Relaxed structures: Ir(111) on Sr-ended SrSnO3(010) (orthorhombic perovskite structure)

The metal film is strained to fit the substrate, and the learned potential PET-MAD placed it. DFT then relaxed the substrate's upper half and the film's two nearest planes, with the rest of the film rigid.

The substrate's slab alone (72 O, 24 Sn and 24 Sr atoms), relaxed in r2SCAN+rVV10:
120
Lattice="5.7032 5.7132 0 -11.4064 5.7132 0 0 0 34.8411" pbc="T T F"
O -4.503 4.08 5.502
O 1.2 4.08 5.502
O -9.755 6.936 5.5
O -4.052 6.936 5.5
O 1.652 6.936 5.5
O -4.503 9.793 5.502
Sn -2.902 2.876 5.772
Sn 2.801 2.876 5.772
Sn -11.355 5.733 5.772
Sn -5.652 5.733 5.772
Sn 0.051 5.733 5.772
Sn -2.902 8.59 5.772
O -1.3 1.556 5.961
O -7.255 4.413 5.962
O -1.552 4.413 5.962
O 4.151 4.413 5.962
O -7.003 7.27 5.961
O -1.299 7.27 5.961
Sr -5.745 2.99 7.7
Sr -0.042 2.99 7.7
Sr -8.513 5.846 7.699
Sr -2.81 5.846 7.699
Sr 2.893 5.846 7.699
Sr -5.745 8.704 7.7
O -3.213 2.801 7.757
O 2.49 2.801 7.757
O -11.046 5.659 7.757
O -5.343 5.659 7.757
O 0.36 5.659 7.757
O -3.213 8.514 7.757
O -1.24 1.611 9.466
O -7.317 4.468 9.465
O -1.613 4.468 9.465
O 4.09 4.468 9.465
O -6.943 7.324 9.466
O -1.24 7.324 9.466
Sn -2.848 2.853 9.778
Sn -5.708 5.709 9.778
Sn -0.005 5.71 9.778
Sn 5.698 5.71 9.778
Sn -8.551 8.566 9.778
Sn -2.848 8.566 9.778
O -4.469 4.093 10.038
O 1.234 4.093 10.038
O -9.791 6.95 10.038
O -4.087 6.95 10.038
O 1.616 6.95 10.038
O -4.469 9.806 10.038
Sr 0.031 2.703 11.784
O -2.467 2.931 11.784
Sr -8.586 5.56 11.784
Sr -2.883 5.56 11.784
Sr 2.82 5.56 11.784
O -6.088 5.788 11.784
O -0.384 5.788 11.784
O 5.319 5.788 11.784
Sr -5.672 8.416 11.784
Sr 0.031 8.416 11.784
O -8.171 8.644 11.784
O -2.467 8.644 11.784
O -4.465 4.099 13.518
O 1.238 4.099 13.518
O -9.793 6.955 13.518
O -4.09 6.955 13.518
O 1.613 6.955 13.518
O -4.465 9.812 13.518
Sn -0.002 0.001 13.804
Sn -2.85 2.857 13.804
Sn 2.853 2.857 13.804
Sn -5.705 5.714 13.804
Sn -0.002 5.714 13.804
Sn -2.85 8.57 13.804
O -1.236 1.616 14.075
O -7.319 4.473 14.075
O -1.616 4.473 14.075
O 4.087 4.473 14.075
O -6.939 7.33 14.075
O -1.236 7.33 14.075
O -3.214 2.777 15.823
O 2.489 2.777 15.823
Sr -5.727 3.015 15.802
Sr -0.024 3.015 15.802
O -11.045 5.634 15.823
O -5.342 5.634 15.823
O 0.362 5.634 15.823
Sr -8.532 5.871 15.802
Sr -2.828 5.871 15.802
Sr 2.875 5.871 15.802
O -3.214 8.491 15.823
Sr -5.727 8.728 15.802
O -1.182 1.662 17.58
O -7.374 4.518 17.58
O -1.67 4.518 17.58
O 4.033 4.518 17.58
O -6.885 7.375 17.58
O -1.182 7.375 17.58
Sn -2.861 2.842 17.861
Sn -5.694 5.699 17.861
Sn 0.009 5.698 17.861
Sn -8.564 8.555 17.861
Sn -2.861 8.555 17.861
Sn -5.694 11.412 17.861
O -4.538 4.017 18.068
O 1.165 4.017 18.068
O -9.721 6.874 18.068
O -4.018 6.874 18.068
O 1.685 6.874 18.068
O -4.538 9.73 18.068
Sr -0.09 2.662 19.707
Sr -8.466 5.519 19.707
Sr -2.763 5.519 19.707
Sr 2.941 5.519 19.707
Sr -5.793 8.375 19.707
Sr -0.09 8.375 19.707
O -2.558 2.951 19.871
O -5.998 5.807 19.871
O -0.295 5.807 19.871
O 5.409 5.807 19.871
O -8.261 8.664 19.871
O -2.557 8.664 19.871

The strained film alone (60 Ir atoms), relaxed in r2SCAN+rVV10:
60
Lattice="5.7032 5.7132 0 -11.4064 5.7132 0 0 0 34.8411" pbc="T T F"
Ir -2.173 1.131 22.138
Ir -0.272 3.036 22.138
Ir -2.933 3.797 22.138
Ir -5.595 4.559 22.138
Ir 1.629 4.94 22.138
Ir -8.256 5.321 22.138
Ir -1.032 5.702 22.138
Ir -10.918 6.083 22.138
Ir -3.694 6.464 22.138
Ir -6.355 7.225 22.138
Ir 0.869 7.606 22.138
Ir -9.017 7.987 22.138
Ir -1.793 8.368 22.138
Ir -4.454 9.13 22.138
Ir -7.116 9.891 22.138
Ir 0.856 1.909 24.297
Ir -1.805 2.671 24.297
Ir -4.467 3.433 24.297
Ir 2.757 3.814 24.297
Ir -7.128 4.195 24.297
Ir 0.095 4.575 24.297
Ir -9.79 4.956 24.297
Ir -2.566 5.337 24.297
Ir 4.658 5.718 24.297
Ir -5.228 6.099 24.297
Ir 1.997 6.48 24.297
Ir -7.889 6.861 24.297
Ir -0.665 7.242 24.297
Ir -3.326 8.003 24.297
Ir -5.988 8.765 24.297
Ir -0.679 1.539 26.464
Ir -3.34 2.301 26.464
Ir -6.002 3.063 26.464
Ir 1.222 3.444 26.464
Ir -1.439 4.206 26.464
Ir -4.101 4.967 26.464
Ir 3.123 5.348 26.464
Ir -6.762 5.729 26.464
Ir 0.462 6.11 26.464
Ir -9.424 6.491 26.464
Ir -2.2 6.872 26.464
Ir -4.861 7.634 26.464
Ir -7.523 8.395 26.464
Ir -2.96 9.538 26.464
Ir -5.622 10.3 26.464
Ir -2.2 1.159 28.678
Ir -0.299 3.063 28.678
Ir -2.96 3.825 28.678
Ir -5.622 4.587 28.678
Ir 1.602 4.967 28.678
Ir -8.283 5.348 28.678
Ir -1.059 5.729 28.678
Ir -10.945 6.11 28.678
Ir -3.721 6.491 28.678
Ir -6.382 7.253 28.678
Ir 0.842 7.634 28.678
Ir -9.044 8.014 28.678
Ir -1.819 8.395 28.678
Ir -4.481 9.157 28.678
Ir -7.143 9.919 28.678
